Relaxed surfaces of MgP2 (Pna21)

Miller indices refer to the conventional cell with roughly a = 9.9 Å, b = 5.4 Å, c = 5.3 Å. A slab's termination, or an adsorbate's site, needn't be the most stable one. Unless it was free, the lattice is the bulk crystal's, which may come from another functional.

A (100) slab (8 Mg and 16 P atoms), relaxed in r2SCAN:
24
Lattice="5.2427 0 0 0 5.3727 0 0 0 32.0033" pbc="T T F"
P 3.359 5.228 7.255
Mg 5.074 3.411 7.615
P 4.501 1.166 8.567
P 1.984 4.168 8.653
P 0.85 0.244 9.823
Mg 2.638 2.103 10.069
Mg 0.017 4.791 12.088
P 3.459 2.939 12.337
P 4.505 1.43 13.493
P 1.886 3.874 13.589
P 0.838 2.365 14.741
Mg 2.637 0.513 14.999
Mg 0.016 3.199 17.005
P 3.459 5.051 17.262
P 4.508 1.187 18.414
P 1.883 4.116 18.51
P 0.838 0.253 19.666
Mg 2.639 2.104 19.915
Mg 0.016 4.79 21.934
P 3.471 2.93 22.18
P 4.605 1.481 23.351
P 1.879 3.852 23.437
Mg 2.453 0.725 24.389
P 0.738 2.541 24.748

A (201) slab (12 Mg and 24 P atoms), relaxed in r2SCAN with the first 12 atoms held:
36
Lattice="5.3727 0 0 0 14.3828 0 0 0 23.2234" pbc="T T F"
P 3.908 6.313 10.749
P 4.151 13.505 10.749
P 0.288 0.674 10.874
P 2.974 4.311 10.918
P 2.399 7.866 10.874
P 5.085 11.502 10.918
Mg 4.826 2.824 11.961
Mg 3.233 10.015 11.961
Mg 0.546 6.731 12.292
Mg 2.14 13.923 12.292
P 1.464 4.338 12.475
P 1.222 11.53 12.475
P 4.264 2.857 7.204
P 3.795 10.048 7.204
P 5.155 0.912 7.336
P 2.904 8.103 7.336
P 0.143 4.389 7.7
P 2.544 11.581 7.7
Mg 4.741 6.679 8.36
Mg 3.318 13.871 8.36
Mg 2.154 3.305 8.716
Mg 0.532 10.496 8.716
P 1.29 0.917 8.9
P 1.397 8.109 8.9
P 3.898 2.434 14.329
P 4.161 9.626 14.329
P 2.933 0.445 14.517
P 2.435 4.05 14.471
P 5.126 7.637 14.517
P 0.252 11.241 14.471
Mg 2.963 6.454 15.239
Mg 5.096 13.646 15.239
Mg 0.733 2.488 15.572
Mg 1.953 9.679 15.572
P 1.687 0.357 16.347
P 1 7.549 16.347

A (301) slab (16 Mg and 32 P atoms), relaxed in r2SCAN with the first 18 atoms held:
48
Lattice="5.3727 0 0 0 18.5553 0 0 0 25.8725" pbc="T T F"
P 5.085 3.498 11.332
P 1.464 14.724 11.475
P 4.151 5.496 11.554
Mg 0.546 17.107 11.758
P 0.288 6.995 11.977
Mg 3.233 1.838 12.068
P 2.974 10.554 12.723
P 1.222 3.224 12.865
P 3.908 12.551 12.945
Mg 2.14 5.607 13.149
P 2.399 14.05 13.368
Mg 4.826 8.894 13.459
P 5.085 17.61 14.114
P 4.151 1.052 14.335
P 1.464 10.28 14.256
Mg 0.546 12.663 14.54
P 0.288 2.551 14.759
Mg 3.233 15.949 14.85
P 2.92 0.826 7.053
P 3.881 2.76 7.337
Mg 4.682 18.002 8.201
P 2.683 4.124 8.274
P 5.143 7.961 8.549
P 1.466 0.571 8.647
P 4.248 9.901 8.826
Mg 0.577 2.955 8.99
Mg 3.325 6.354 9.28
P 0.102 11.31 9.644
P 2.809 15.015 9.798
P 1.274 7.629 10.08
P 3.842 16.911 10.264
Mg 2.125 10.026 10.378
P 2.391 18.511 10.573
Mg 4.7 13.506 10.682
P 2.939 6.045 15.503
Mg 2.032 0.95 15.635
P 3.896 8.038 15.703
P 1.136 17.199 15.721
Mg 5.108 4.77 15.973
P 2.428 9.59 16.158
Mg 0.731 7.853 16.939
P 5.085 13.084 16.883
P 4.13 15.088 17.084
P 1.693 5.605 17.283
Mg 2.935 11.812 17.379
P 0.09 16.728 17.631
Mg 1.85 14.956 18.226
P 0.973 12.68 18.651
